Relaxed structures: NaFeO6I

In NaFeO6I, every I atom was replaced by Cl or Br. Each began in the structure of NaFeO6I, and the atoms and the lattice relaxed within its symmetry.

NaFeO6I (P312), spin-polarized, relaxed in HSE06 (our DFT code):
{"group": "P312", "cell": {"a": 4.968, "c": 5.26}, "sites": [["Fe", "1d", "1/3", "2/3", 0.5], ["I", "1f", "2/3", "1/3", 0.5], ["Na", "1a", 0, 0, 0], ["O", "6l", 0.0007, 0.3809, 0.6992]]}

NaFeO6I (P312), spin-polarized, relaxed in LDA+U (VASP):
{"group": "P312", "cell": {"a": 4.955, "c": 4.994}, "sites": [["Fe", "1d", "1/3", "2/3", 0.5], ["I", "1f", "2/3", "1/3", 0.5], ["Na", "1a", 0, 0, 0], ["O", "6l", 0.0044, 0.3821, 0.7123]]}

NaFeO6Cl (P312), spin-polarized, relaxed in PBEsol (our DFT code):
{"group": "P312", "cell": {"a": 4.684, "c": 5.201}, "sites": [["Cl", "1f", "2/3", "1/3", 0.5], ["Fe", "1d", "1/3", "2/3", 0.5], ["Na", "1a", 0, 0, 0], ["O", "6l", 0.3911, 0.0211, 0.6904]]}

NaFeO6Cl (P312), spin-polarized, relaxed in r2SCAN (our DFT code):
{"group": "P312", "cell": {"a": 4.684, "c": 5.133}, "sites": [["Cl", "1f", "2/3", "1/3", 0.5], ["Fe", "1d", "1/3", "2/3", 0.5], ["Na", "1a", 0, 0, 0], ["O", "6l", 0.3936, 0.0258, 0.6914]]}

NaFeO6Cl (P312), spin-polarized, relaxed in LDA+U (VASP):
{"group": "P312", "cell": {"a": 4.653, "c": 4.966}, "sites": [["Cl", "1f", "2/3", "1/3", 0.5], ["Fe", "1d", "1/3", "2/3", 0.5], ["Na", "1a", 0, 0, 0], ["O", "6l", 0.3948, 0.0273, 0.6966]]}

NaFeO6Br (P312), spin-polarized, relaxed in PBEsol (our DFT code):
{"group": "P312", "cell": {"a": 4.845, "c": 5.223}, "sites": [["Br", "1f", "2/3", "1/3", 0.5], ["Fe", "1d", "1/3", "2/3", 0.5], ["Na", "1a", 0, 0, 0], ["O", "6l", 0.0005, 0.3785, 0.6986]]}

NaFeO6Br (P312), spin-polarized, relaxed in r2SCAN (our DFT code):
{"group": "P312", "cell": {"a": 4.835, "c": 5.161}, "sites": [["Br", "1f", "2/3", "1/3", 0.5], ["Fe", "1d", "1/3", "2/3", 0.5], ["Na", "1a", 0, 0, 0], ["O", "6l", 0.3852, 0.0064, 0.7007]]}

NaFeO6Br (P312), spin-polarized, relaxed in LDA+U (VASP):
{"group": "P312", "cell": {"a": 4.805, "c": 4.992}, "sites": [["Br", "1f", "2/3", "1/3", 0.5], ["Fe", "1d", "1/3", "2/3", 0.5], ["Na", "1a", 0, 0, 0], ["O", "6l", 0.3862, 0.0069, 0.7074]]}

NaFeO6Br (P312), held on the lattice of NaFeO6I, spin-polarized, relaxed in HSE06 (our DFT code):
{"group": "P312", "cell": {"a": 4.968, "c": 5.26}, "sites": [["Br", "1f", "2/3", "1/3", 0.5], ["Fe", "1d", "1/3", "2/3", 0.5], ["Na", "1a", 0, 0, 0], ["O", "6l", 0.395, 0.0147, 0.6922]]}

NaFeO6Br (P312), held on the lattice of NaFeO6I, spin-polarized, relaxed in PBEsol (our DFT code):
{"group": "P312", "cell": {"a": 4.99, "c": 5.218}, "sites": [["Br", "1f", "2/3", "1/3", 0.5], ["Fe", "1d", "1/3", "2/3", 0.5], ["Na", "1a", 0, 0, 0], ["O", "6l", 0.0029, 0.3852, 0.6985]]}

NaFeO6Br (P312), held on the lattice of NaFeO6I, spin-polarized, relaxed in r2SCAN (our DFT code):
{"group": "P312", "cell": {"a": 4.985, "c": 5.16}, "sites": [["Br", "1f", "2/3", "1/3", 0.5], ["Fe", "1d", "1/3", "2/3", 0.5], ["Na", "1a", 0, 0, 0], ["O", "6l", 0.3908, 0.0055, 0.7007]]}

NaFeO6Br (P312), held on the lattice of NaFeO6I, spin-polarized, relaxed in LDA+U (VASP):
{"group": "P312", "cell": {"a": 4.955, "c": 4.994}, "sites": [["Br", "1f", "2/3", "1/3", 0.5], ["Fe", "1d", "1/3", "2/3", 0.5], ["Na", "1a", 0, 0, 0], ["O", "6l", 0.3928, 0.0076, 0.7067]]}
